Relaxed structures from a DFT study of an O vacancy in amorphous In-Ga-Zn oxide (In:Ga:Zn = 10:1:1)

They can include metastable forms and reference structures, such as a clean host or a free molecule. Learned potentials proposed many of the starting structures, and made any amorphous part.

A periodic cell (Ga6In60O104Zn6, charge +2), relaxed in HSE06:
176
Lattice="13.3438 0 0 0 13.3438 0 0 0 13.3438" pbc="T T T"
O 0.087 2.783 0.047
O 3.091 1.816 0.125
In 8.348 7.123 0.07
O 7.433 5.216 0.247
O 5.808 0.873 0.289
O 4.499 6.052 0.302
O 6.505 9.121 0.379
O 9.32 9.03 0.492
Ga 11.176 9.365 0.458
In 3.431 3.939 0.552
O 8.019 12.118 0.744
O 11.483 11.158 0.848
O 4.103 11.708 0.792
O 10.542 3.001 0.914
O 1.2 10.705 0.878
O 12.968 5.287 1.136
In 6.521 2.765 1.289
Ga 1.753 8.99 1.329
In 11.181 6.151 1.586
In 5.227 10.165 1.644
In 9.936 12.489 1.683
Zn 0.313 3.562 1.77
O 11.688 8.229 1.796
O 3.535 8.947 1.763
In 4.739 0.053 1.908
O 4.98 3.807 2.14
In 13.183 11.791 2.063
O 11.928 0.189 2.168
In 5.244 5.851 2.163
O 9.111 6.904 2.169
O 2.165 4.219 2.273
In 9.788 2.498 2.81
In 9.277 8.862 2.782
O 9.132 0.52 3.028
O 3.242 0.96 3.038
O 6.25 1.278 3
O 1.289 8.2 2.962
O 9.399 10.89 3
O 5.854 11.836 2.95
O 7.909 3.484 3.075
O 10.539 4.707 3.053
In 1.617 6.008 3.366
O 3.725 6.435 3.429
O 6.722 6.295 3.462
O 0.247 2.871 3.567
In 8.608 5.395 3.631
O 5.455 9.07 3.717
In 12.717 8.391 3.81
O 12.432 10.622 3.751
O 0.739 12.714 3.782
In 12.681 1.012 3.939
In 2.62 2.873 3.879
O 12.951 6.228 3.884
In 3.276 8.748 3.855
In 7.46 13.044 3.937
In 12.14 4.327 4.34
O 3.135 10.807 4.303
O 10.719 8.57 4.408
O 11.059 2.393 4.546
In 6.391 2.733 4.528
Ga 6.484 7.784 4.523
Zn 10.577 10.714 4.505
In 2.737 13.002 4.552
O 8.141 8.536 4.708
In 5.258 10.943 4.815
O 4.454 3.465 4.912
O 1.974 4.812 5.173
O 2.776 7.543 5.449
In 0.215 11.262 5.448
In 3.921 5.735 5.465
O 9.324 5.959 5.526
O 2.323 1.687 5.625
Ga 9.57 7.785 5.626
O 7.093 11.672 5.555
O 7.269 1.081 5.679
O 0.222 9.12 5.754
O 4.463 12.713 5.787
O 12.719 0.579 6
O 5.747 6.951 5.983
O 7.431 3.808 6.056
O 9.931 10.971 6.222
O 12.283 4.389 6.393
O 1.747 12.316 6.36
O 4.679 9.912 6.576
Zn 0.768 5.131 6.729
In 11.505 2.143 6.754
In 3.809 2.745 6.849
In 8.411 2.15 7.133
In 6.7 5.389 7.137
In 1.847 8.242 7.062
In 5.986 13.264 7.109
In 1.067 0.862 7.24
O 10.491 7.69 7.196
In 8.098 10.648 7.171
O 10.02 0.704 7.281
O 4.547 4.779 7.255
In 10.47 5.454 7.344
O 12.523 11.075 7.34
In 3.359 11.344 7.255
In 12.202 8.792 7.378
O 0.202 7.08 7.6
O 5.461 1.87 7.7
In 10.804 12.208 7.683
O 10.148 3.378 7.826
In 5.405 8.479 7.836
O 7.524 8.786 7.885
O 1.969 10.017 8.236
O 2.554 1.916 8.328
O 3.443 7.655 8.316
O 1.763 5 8.445
O 8.515 5.54 8.442
O 7.034 11.997 8.412
O 12.822 1.992 8.473
O 4.362 12.557 8.581
O 6.059 6.639 8.721
O 9.596 10.94 8.868
O 7.787 2.498 9.044
O 1.153 12.929 9.035
O 11.561 5.468 9.135
In 3.99 5.815 9.122
In 0.302 11.017 9.286
O 12.436 9.201 9.428
In 0.25 6.116 9.52
In 7.921 7.378 9.473
In 5.714 2.71 9.625
O 4.907 9.612 9.645
In 11.582 3.43 9.704
Ga 8.402 4.103 9.686
In 1.975 3.35 9.805
In 3.041 0.276 9.865
O 3.97 3.933 9.953
In 2.922 9.092 9.997
Zn 8.442 11.888 10.104
O 11.998 12.178 10.09
In 5.599 11.713 10.177
In 13.065 0.701 10.29
In 10.548 9.631 10.284
O 9.708 7.774 10.383
O 6.762 4.353 10.483
O 1.696 7.418 10.525
O 0.159 4.136 10.551
O 4.74 1.26 10.706
O 1.627 1.548 10.879
O 9.771 4.279 10.911
Zn 10.731 6.231 10.996
O 4.532 6.717 11.039
O 1.351 10.268 11.044
O 7.236 13.032 10.995
O 11.53 1.903 11.055
O 6.91 10.309 11.167
O 3.701 12.078 11.163
O 12.624 6.566 11.465
O 7.206 7.243 11.596
In 0.211 8.506 11.618
In 5.637 8.69 11.618
O 9.644 11.025 11.598
In 5.886 5.353 12.055
O 3.637 9.098 12.137
O 11.833 9.521 12.11
In 11.459 12.012 12.162
Ga 4.628 1.671 12.448
In 2.95 6.94 12.418
O 13.102 0.059 12.523
In 0.15 4.878 12.527
O 2.204 4.962 12.539
In 2.776 11.024 12.656
In 7.878 0.39 12.785
Zn 1.346 1.404 12.806
O 5.192 3.428 12.769
In 8.01 10.463 12.904
In 9.188 4.044 12.965
O 10.162 0.134 13.088
O 10.143 5.987 13.056
In 11.662 1.617 13.165
O 8.03 2.373 13.301
O 1.292 7.875 13.325

A periodic cell (Ga6In60O104Zn6, charge +2), relaxed in r2SCAN:
176
Lattice="13.3438 0 0 0 13.3438 0 0 0 13.3438" pbc="T T T"
In 11.729 1.611 0.012
O 0.16 2.802 0.081
O 3.171 1.781 0.152
In 8.367 7.149 0.162
O 5.876 0.859 0.273
O 7.445 5.212 0.271
O 4.546 6.075 0.278
O 9.506 9.064 0.489
In 3.462 3.917 0.581
Ga 11.329 9.372 0.601
O 1.298 10.703 0.806
O 4.228 11.668 0.829
O 8.072 12.151 0.792
O 10.592 3.111 0.943
O 11.566 11.172 1.098
O 7.042 9.098 1.175
In 6.576 2.806 1.275
O 13.017 5.263 1.265
Ga 1.768 8.983 1.333
In 11.18 6.148 1.599
In 0.071 12.258 1.591
O 12.012 8.127 1.719
O 3.579 8.914 1.731
In 5.305 10.142 1.753
In 9.97 12.55 1.767
In 4.79 0.064 1.913
Zn 0.293 3.473 1.852
O 11.866 0.435 2.092
O 5.012 3.829 2.143
In 5.298 5.882 2.142
O 9.154 6.981 2.201
O 2.162 4.156 2.287
In 8.733 9.043 2.647
In 9.799 2.59 2.832
O 3.183 0.9 2.994
O 6.273 1.298 2.955
O 1.294 8.194 2.969
O 5.898 11.858 3.037
O 9.147 0.618 3.051
O 7.91 3.57 3.06
O 10.566 4.75 3.134
O 9.102 11.068 3.081
In 1.637 5.97 3.33
O 3.74 6.428 3.41
O 6.719 6.313 3.511
O 0.219 2.711 3.615
O 0.625 12.521 3.638
In 8.645 5.485 3.701
In 12.668 8.196 3.795
In 3.266 8.733 3.846
O 5.422 9.072 3.788
In 2.562 2.814 3.911
In 7.514 13.016 3.923
O 13.011 6.147 4.007
In 12.408 0.805 4.076
O 10.688 8.746 4.172
O 3.191 10.805 4.235
In 12.196 4.229 4.377
In 6.401 2.767 4.474
Zn 10.306 10.741 4.498
In 2.698 12.904 4.477
O 10.986 2.412 4.635
Ga 6.466 7.789 4.575
O 8.067 8.652 4.7
O 4.46 3.485 4.888
In 5.287 10.946 4.88
O 11.504 12.16 4.973
O 1.972 4.761 5.183
In 3.931 5.686 5.436
O 2.719 7.495 5.422
In 0.056 11.365 5.458
O 7.246 1.091 5.628
O 9.241 6.196 5.567
Ga 9.623 8.087 5.61
O 0.057 9.246 5.551
O 2.442 1.637 5.652
O 7.126 11.702 5.696
O 4.436 12.704 5.809
O 7.473 3.846 6.013
O 5.717 6.979 6.034
O 12.836 0.822 6.119
O 9.848 10.257 6.313
O 1.702 12.32 6.292
O 12.293 4.423 6.449
O 4.615 9.893 6.595
Zn 0.788 5.171 6.732
In 3.873 2.743 6.849
In 11.522 2.25 6.868
In 1.879 8.292 7.03
In 8.41 2.166 7.066
In 6.757 5.42 7.132
O 10.586 7.694 7.142
In 10.754 12.155 7.108
In 6.003 13.253 7.113
O 10.007 0.725 7.187
In 1.181 0.909 7.245
O 4.581 4.773 7.257
In 10.492 5.541 7.324
In 8.06 10.619 7.329
In 3.331 11.395 7.264
In 12.201 8.888 7.393
O 12.524 11.072 7.454
O 0.221 7.169 7.569
O 5.525 1.876 7.707
In 5.404 8.454 7.827
O 10.11 3.448 7.899
O 7.503 8.78 8.047
O 1.937 10.045 8.209
O 3.439 7.676 8.325
O 2.604 1.972 8.384
O 8.551 5.562 8.449
O 1.783 5.043 8.465
O 7.036 12.021 8.525
O 12.826 2.125 8.598
O 4.375 12.566 8.606
O 6.062 6.615 8.759
O 9.725 11.197 8.8
O 7.832 2.451 9.028
O 1.192 12.96 9.004
In 3.965 5.796 9.092
O 11.577 5.543 9.171
In 0.302 11.056 9.34
In 0.253 6.183 9.531
In 7.947 7.317 9.537
O 12.449 9.201 9.507
In 5.776 2.728 9.637
Ga 8.507 4.055 9.621
O 4.936 9.651 9.619
In 11.631 3.495 9.844
In 3.067 0.301 9.892
In 1.991 3.387 9.878
O 4.014 3.934 10.004
In 2.905 9.119 9.971
Zn 8.631 12.212 9.986
In 13.085 0.759 10.239
In 10.551 9.742 10.252
In 5.654 11.783 10.279
O 9.728 7.855 10.409
O 12.191 12.212 10.382
O 6.88 4.355 10.493
O 1.701 7.436 10.538
O 0.198 4.216 10.62
O 4.812 1.24 10.699
O 1.624 1.535 10.943
O 9.832 4.277 10.904
Zn 10.765 6.319 11.021
O 4.54 6.68 11.008
O 1.407 10.288 11.04
O 7.325 13.078 10.992
O 11.657 1.905 11.225
O 3.736 12.131 11.216
In 5.568 8.603 11.404
O 12.633 6.62 11.539
In 0.21 8.564 11.644
O 9.59 11.082 11.55
O 7.215 7.305 11.676
O 6.545 10.388 11.686
In 5.918 5.33 12.047
O 3.65 9.055 12.125
O 11.883 9.684 12.206
In 11.484 11.945 12.295
Ga 4.691 1.651 12.445
In 2.96 6.937 12.423
O 2.246 4.94 12.549
In 0.178 4.926 12.621
In 2.878 10.999 12.685
In 7.932 0.391 12.817
O 5.237 3.416 12.767
Zn 1.409 1.39 12.883
In 9.225 4.067 12.951
O 10.158 6.018 13.049
In 8.104 10.458 12.989
O 10.236 0.114 13.118
O 13.31 13.282 13.058
O 8.104 2.378 13.306
O 1.298 7.856 13.337

A periodic cell (Ga6In60O104Zn6, charge +2), relaxed in HSE06:
176
Lattice="13.3438 0 0 0 13.3438 0 0 0 13.3438" pbc="T T T"
In 11.739 1.588 0.017
O 3.154 1.824 0.144
O 0.145 2.808 0.079
In 8.436 7.118 0.086
O 7.506 5.211 0.205
O 5.852 0.88 0.296
O 4.587 6.113 0.288
O 9.491 9.032 0.426
In 3.471 3.929 0.593
Ga 11.312 9.367 0.584
O 1.337 10.719 0.82
O 4.249 11.672 0.845
O 8.077 12.154 0.775
O 10.561 3.047 0.942
O 11.572 11.166 1.062
O 13.016 5.265 1.232
O 7.036 9.171 1.194
In 6.569 2.8 1.287
Ga 1.794 8.998 1.351
In 11.202 6.154 1.579
In 0.063 12.245 1.594
O 11.99 8.136 1.723
Zn 0.309 3.49 1.843
O 3.597 8.93 1.77
In 5.309 10.167 1.796
In 9.964 12.536 1.764
In 4.795 0.065 1.932
O 11.851 0.406 2.113
O 5.03 3.859 2.13
In 5.272 5.904 2.163
O 9.163 6.98 2.153
O 2.181 4.157 2.311
In 8.712 9.019 2.602
In 9.791 2.555 2.832
O 3.196 0.887 3.012
O 6.255 1.333 2.981
O 1.311 8.192 2.978
O 9.205 10.981 3.01
O 9.117 0.586 3.055
O 7.922 3.56 3.072
O 10.58 4.747 3.083
O 5.902 11.89 3.07
In 1.653 5.959 3.354
O 3.738 6.434 3.442
O 6.739 6.327 3.476
O 0.215 2.725 3.607
In 8.659 5.48 3.635
O 0.632 12.508 3.631
In 12.697 8.18 3.794
O 5.44 9.079 3.826
In 2.558 2.803 3.917
In 3.28 8.741 3.869
O 13.027 6.132 3.984
In 7.472 13.082 3.97
In 12.414 0.798 4.075
O 10.75 8.725 4.214
O 3.226 10.809 4.228
In 12.174 4.224 4.355
In 6.394 2.797 4.494
Zn 10.319 10.719 4.502
In 2.702 12.88 4.47
O 10.986 2.404 4.604
Ga 6.485 7.776 4.576
O 8.115 8.589 4.67
O 4.451 3.492 4.895
In 5.298 10.954 4.906
O 11.525 12.166 4.973
O 1.981 4.779 5.199
In 3.919 5.702 5.463
O 9.329 6.114 5.5
O 2.744 7.528 5.453
Ga 9.663 7.974 5.539
In 0.046 11.357 5.461
O 2.452 1.635 5.646
O 0.055 9.249 5.559
O 7.222 1.119 5.661
O 7.121 11.723 5.702
O 4.427 12.695 5.834
O 7.433 3.848 6.046
O 5.736 6.96 6.028
O 12.861 0.878 6.104
O 9.831 10.362 6.325
O 1.704 12.3 6.275
O 12.277 4.423 6.419
O 4.626 9.908 6.616
Zn 0.765 5.154 6.731
In 3.859 2.748 6.846
In 11.523 2.256 6.865
In 8.42 2.18 7.072
O 10.568 7.687 7.119
In 1.864 8.28 7.056
In 10.742 12.162 7.105
In 5.979 13.259 7.137
O 10.016 0.734 7.172
In 1.198 0.877 7.221
In 6.715 5.404 7.16
O 4.556 4.779 7.267
In 10.489 5.522 7.327
In 8.058 10.636 7.346
In 3.326 11.389 7.273
In 12.175 8.896 7.382
O 12.515 11.082 7.452
O 0.202 7.189 7.59
O 5.471 1.862 7.73
O 10.092 3.449 7.849
In 5.389 8.459 7.837
O 7.472 8.813 8.069
O 1.941 10.038 8.209
O 3.434 7.666 8.335
O 2.576 1.966 8.361
O 8.534 5.566 8.446
O 1.747 5.044 8.461
O 7.013 12.028 8.529
O 12.783 2.137 8.614
O 4.35 12.553 8.626
O 6.055 6.629 8.755
O 9.717 11.2 8.824
O 7.798 2.473 9.009
O 1.185 12.957 8.99
In 3.964 5.803 9.113
O 11.578 5.516 9.171
In 0.294 11.05 9.336
In 0.254 6.185 9.534
In 7.948 7.334 9.514
O 12.421 9.224 9.481
In 5.74 2.731 9.635
Ga 8.469 4.064 9.626
O 4.914 9.638 9.632
In 1.963 3.373 9.833
In 3.056 0.294 9.901
In 11.63 3.488 9.868
O 3.97 3.933 9.975
In 2.896 9.116 9.978
Zn 8.621 12.202 10.013
In 13.077 0.761 10.222
In 10.545 9.741 10.258
In 5.643 11.771 10.284
O 9.728 7.853 10.387
O 12.223 12.217 10.411
O 6.831 4.36 10.47
O 1.708 7.438 10.545
O 0.208 4.216 10.627
O 4.78 1.266 10.714
O 1.611 1.528 10.92
O 9.809 4.238 10.892
Zn 10.786 6.327 10.999
O 4.547 6.675 11.024
O 1.409 10.278 11.026
O 7.309 13.066 11.016
O 11.672 1.901 11.237
O 3.739 12.137 11.232
In 5.569 8.6 11.4
O 12.658 6.623 11.521
O 9.6 11.07 11.565
O 7.223 7.319 11.654
In 0.23 8.565 11.657
O 6.563 10.371 11.656
In 5.934 5.337 12.059
O 3.665 9.06 12.133
O 11.893 9.663 12.197
In 11.479 11.942 12.296
In 2.979 6.951 12.439
Ga 4.678 1.676 12.459
In 0.197 4.926 12.611
O 2.253 4.983 12.614
In 2.908 10.996 12.698
In 7.914 0.393 12.828
O 5.231 3.438 12.774
Zn 1.397 1.409 12.867
In 9.243 4.029 12.943
O 10.206 5.976 13.027
In 8.09 10.461 12.988
O 10.243 0.104 13.124
O 13.314 13.289 13.092
O 8.075 2.373 13.306
O 1.329 7.889 13.341

A periodic cell (Ga6In60O104Zn6), relaxed in r2SCAN:
176
Lattice="13.3438 0 0 0 13.3438 0 0 0 13.3438" pbc="T T T"
O 6.054 0.877 0.145
O 3.338 1.602 0.159
In 8.291 7.05 0.157
In 11.947 1.5 0.309
O 0.434 2.578 0.333
O 4.173 5.907 0.296
O 6.502 9.165 0.396
In 3.399 3.837 0.543
O 6.926 5.509 0.51
O 9.293 8.998 0.501
Ga 11.158 9.301 0.475
O 8.111 12.252 0.636
O 4.102 11.792 0.742
O 1.193 10.67 0.799
O 11.466 11.111 0.877
In 6.675 2.856 1.12
O 12.865 5.136 1.101
O 10.752 2.928 1.297
Ga 1.739 8.938 1.259
In 5.223 10.253 1.624
In 11.123 6.053 1.7
O 11.693 8.116 1.749
O 3.518 9.038 1.701
In 9.937 12.529 1.686
In 4.765 0.202 1.755
Zn 0.276 3.569 1.944
In 5.346 5.814 2.005
O 11.979 0.179 2.142
O 5.062 3.734 2.105
In 13.216 11.732 2.063
O 9.058 6.867 2.232
O 2.176 4.184 2.284
O 6.296 1.313 2.837
In 9.273 8.854 2.811
O 1.316 8.137 2.902
O 5.864 11.895 2.946
O 3.246 0.965 2.999
In 9.736 2.546 3.03
O 7.899 3.579 2.99
O 9.376 10.912 2.979
O 9.186 0.521 3.11
O 3.799 6.447 3.338
O 10.502 4.789 3.355
In 1.685 5.996 3.354
O 12.561 10.399 3.547
O 6.625 6.245 3.571
O 5.438 9.125 3.642
O 0.236 2.738 3.678
In 8.556 5.465 3.842
O 12.994 6.138 3.84
In 12.702 8.295 3.775
In 3.283 8.722 3.781
O 0.73 12.708 3.772
In 2.535 2.823 3.909
In 7.432 13.128 3.898
In 12.468 0.826 4.166
In 6.282 2.852 4.291
O 10.692 8.454 4.376
Zn 10.604 10.833 4.44
In 12.216 4.236 4.465
Ga 6.47 7.838 4.46
O 3.158 10.728 4.467
In 2.738 12.946 4.461
O 8.046 8.719 4.631
O 11.013 2.381 4.702
O 4.4 3.536 4.843
In 5.359 10.949 4.801
O 1.99 4.799 5.191
O 11.547 12.38 5.183
In 4.011 5.726 5.371
O 2.799 7.516 5.395
In 0.061 11.239 5.375
O 7.128 1.198 5.542
O 2.525 1.624 5.656
O 0.212 9.091 5.737
O 7.133 11.816 5.703
O 4.467 12.71 5.694
O 7.423 3.924 5.823
O 8.891 6.312 5.771
Ga 9.477 8.245 5.798
O 5.717 7.105 5.975
O 12.953 1.142 6.225
O 9.797 10.277 6.223
O 1.671 12.279 6.287
O 12.324 4.468 6.517
O 4.935 10.05 6.66
In 3.855 2.843 6.846
Zn 0.841 5.156 6.765
In 6.96 5.612 6.948
In 11.413 2.2 6.984
In 8.32 2.254 6.954
In 1.836 8.23 6.996
In 3.316 11.277 7.066
In 5.958 13.294 7.051
O 9.863 0.714 7.162
In 1.307 0.816 7.218
O 4.638 4.816 7.188
O 10.522 7.712 7.243
In 10.738 12.168 7.177
In 10.465 5.579 7.326
In 8.028 10.725 7.348
In 12.22 8.799 7.394
O 12.497 11.008 7.425
O 9.969 3.521 7.636
O 0.223 7.056 7.592
O 5.472 1.882 7.682
In 5.422 8.434 7.794
O 7.55 8.821 7.98
O 1.989 10.008 8.204
O 3.439 7.679 8.269
O 2.582 2.014 8.394
O 4.282 12.53 8.445
O 1.891 5.03 8.472
O 8.543 5.643 8.473
O 7.025 12.186 8.638
O 6.091 6.62 8.675
O 9.618 11.239 8.804
O 12.208 1.859 9.025
O 7.804 2.548 8.952
In 4.04 5.809 9.021
O 1.183 12.964 9.029
O 11.537 5.538 9.146
In 0.312 11.005 9.27
In 0.242 6.086 9.509
O 12.438 9.149 9.485
In 5.779 2.748 9.582
Ga 8.368 4.168 9.616
In 7.893 7.394 9.56
O 4.936 9.512 9.649
In 3.106 0.323 9.822
In 11.516 3.559 9.947
In 2.102 3.443 9.996
O 4.095 3.955 9.979
In 2.906 9.04 9.983
In 5.442 11.559 10
In 10.527 9.772 10.183
Zn 8.533 12.294 10.15
O 12.111 12.122 10.258
In 13.179 0.627 10.392
O 0.193 4.109 10.419
O 9.691 7.893 10.436
O 6.783 4.389 10.509
O 1.649 7.387 10.501
O 4.939 1.147 10.624
O 9.723 4.402 10.806
O 1.731 1.554 10.956
Zn 10.716 6.34 10.973
O 4.457 6.715 10.999
O 1.334 10.229 11.019
O 3.657 12.061 11.085
O 6.736 10.564 11.309
O 12.592 6.47 11.505
O 9.592 11.09 11.539
O 7.162 7.286 11.623
In 0.118 8.464 11.58
In 5.609 8.749 11.7
O 11.636 3.03 12.033
In 5.78 5.377 12.026
O 3.59 9.094 12.115
O 11.775 9.534 12.114
In 11.508 11.941 12.234
O 2.11 4.667 12.329
In 2.78 6.755 12.316
In 8.135 0.443 12.447
Ga 4.814 1.618 12.365
O 13.222 0.084 12.508
In 13.321 4.526 12.508
In 2.756 11.013 12.625
O 5.205 3.408 12.704
Zn 1.562 1.239 12.893
In 9.811 3.754 12.88
In 8.035 10.505 12.93
O 10.371 0.2 13.085
O 10.043 5.855 13.142
O 8.239 2.477 13.171
O 1.238 7.813 13.281

A periodic cell (Ga6In60O104Zn6), relaxed in HSE06:
176
Lattice="13.3438 0 0 0 13.3438 0 0 0 13.3438" pbc="T T T"
O 3.306 1.661 0.144
In 8.308 7.067 0.135
O 6.018 0.895 0.177
In 11.932 1.509 0.314
O 0.399 2.583 0.342
O 4.179 5.923 0.315
O 6.491 9.228 0.387
O 6.919 5.584 0.496
O 9.287 9.003 0.479
Ga 11.153 9.313 0.463
In 3.409 3.863 0.555
O 8.129 12.264 0.627
O 1.224 10.687 0.817
O 4.112 11.792 0.751
O 11.488 11.12 0.854
In 6.664 2.821 1.143
O 12.843 5.134 1.103
O 10.704 2.898 1.294
Ga 1.759 8.949 1.269
In 5.216 10.262 1.646
In 11.119 6.061 1.679
O 11.668 8.126 1.747
O 3.538 9.026 1.706
In 9.941 12.527 1.688
In 4.776 0.185 1.778
Zn 0.305 3.585 1.943
In 5.356 5.821 2.009
O 5.088 3.752 2.099
In 13.219 11.727 2.073
O 11.982 0.168 2.15
O 9.075 6.875 2.213
O 2.197 4.181 2.31
In 9.314 8.841 2.799
O 6.292 1.324 2.872
O 1.335 8.13 2.902
O 9.435 10.883 2.948
O 3.26 0.943 3.006
In 9.733 2.52 3.038
O 7.918 3.572 3.035
O 5.874 11.904 2.965
O 9.163 0.5 3.116
O 10.52 4.805 3.336
In 1.708 5.992 3.378
O 3.816 6.439 3.36
O 6.653 6.255 3.547
O 12.6 10.386 3.547
O 0.241 2.752 3.681
O 5.453 9.127 3.656
In 8.579 5.479 3.808
In 12.726 8.286 3.773
In 3.3 8.72 3.78
O 0.725 12.712 3.778
In 2.549 2.806 3.909
O 13.027 6.14 3.852
In 7.415 13.139 3.926
In 12.485 0.829 4.168
In 6.296 2.857 4.322
O 3.192 10.756 4.338
O 10.722 8.47 4.372
Zn 10.614 10.82 4.446
In 2.743 12.912 4.444
In 12.211 4.238 4.451
Ga 6.487 7.833 4.453
O 8.08 8.685 4.606
O 11.027 2.369 4.678
O 4.405 3.519 4.843
In 5.336 10.948 4.811
O 2.007 4.813 5.202
O 11.561 12.367 5.194
In 4.008 5.729 5.386
O 2.822 7.54 5.404
In 0.055 11.225 5.379
O 7.127 1.185 5.574
O 2.533 1.611 5.643
O 0.216 9.086 5.748
O 7.105 11.798 5.713
O 4.444 12.683 5.733
O 8.901 6.287 5.751
Ga 9.502 8.223 5.773
O 7.379 3.899 5.88
O 5.739 7.092 5.966
O 12.961 1.162 6.229
O 9.778 10.278 6.226
O 1.681 12.242 6.269
O 12.308 4.494 6.488
O 4.83 9.992 6.623
In 3.858 2.834 6.834
Zn 0.823 5.162 6.754
In 6.982 5.622 6.938
In 8.318 2.248 6.974
In 11.403 2.176 6.992
In 1.85 8.228 7.004
In 3.309 11.285 7.117
In 5.944 13.288 7.061
O 9.871 0.695 7.166
In 1.321 0.783 7.184
O 4.596 4.811 7.187
O 10.55 7.687 7.204
In 10.734 12.145 7.174
In 10.472 5.559 7.324
In 12.232 8.785 7.402
In 8.028 10.726 7.357
O 12.493 10.996 7.427
O 9.962 3.508 7.573
O 0.241 7.074 7.62
O 5.44 1.86 7.702
In 5.402 8.43 7.789
O 7.509 8.844 7.994
O 1.99 9.992 8.215
O 3.437 7.66 8.286
O 2.568 1.986 8.358
O 1.855 5.021 8.465
O 8.545 5.646 8.474
O 4.275 12.524 8.475
O 6.998 12.171 8.622
O 6.093 6.619 8.651
O 9.611 11.236 8.807
O 7.78 2.571 8.949
O 12.176 1.866 9.049
In 4.054 5.799 9.029
O 1.184 12.949 9.008
O 11.551 5.506 9.138
In 0.312 10.988 9.274
In 0.251 6.08 9.519
In 7.88 7.408 9.545
O 12.423 9.159 9.479
In 5.757 2.75 9.585
Ga 8.34 4.183 9.628
O 4.923 9.513 9.647
In 3.101 0.32 9.832
In 2.073 3.414 9.91
O 4.055 3.937 9.947
In 11.529 3.562 9.986
In 2.906 9.02 9.994
In 5.432 11.547 10.007
In 10.531 9.774 10.196
Zn 8.527 12.302 10.152
O 12.126 12.106 10.266
In 13.175 0.608 10.361
O 0.21 4.108 10.446
O 9.69 7.895 10.386
O 6.748 4.402 10.502
O 1.65 7.381 10.516
O 4.909 1.178 10.644
O 9.712 4.386 10.798
O 1.712 1.552 10.913
Zn 10.72 6.346 10.932
O 4.449 6.691 11.01
O 1.346 10.216 11.014
O 3.661 12.072 11.1
O 6.745 10.579 11.295
O 12.591 6.474 11.488
O 9.611 11.08 11.549
O 7.165 7.33 11.603
In 0.13 8.461 11.588
In 5.621 8.777 11.71
In 5.781 5.389 12.042
O 11.622 3.07 12.058
O 3.612 9.106 12.107
O 11.784 9.509 12.111
In 11.501 11.965 12.231
In 2.783 6.747 12.33
In 8.148 0.452 12.441
Ga 4.795 1.649 12.383
O 2.087 4.707 12.414
O 13.188 0.123 12.471
In 13.32 4.54 12.521
In 2.78 11.007 12.63
O 5.208 3.432 12.716
Zn 1.538 1.298 12.855
In 9.792 3.755 12.885
In 8.034 10.528 12.924
O 10.372 0.205 13.096
O 10.027 5.845 13.141
O 8.216 2.486 13.179
O 1.263 7.844 13.276
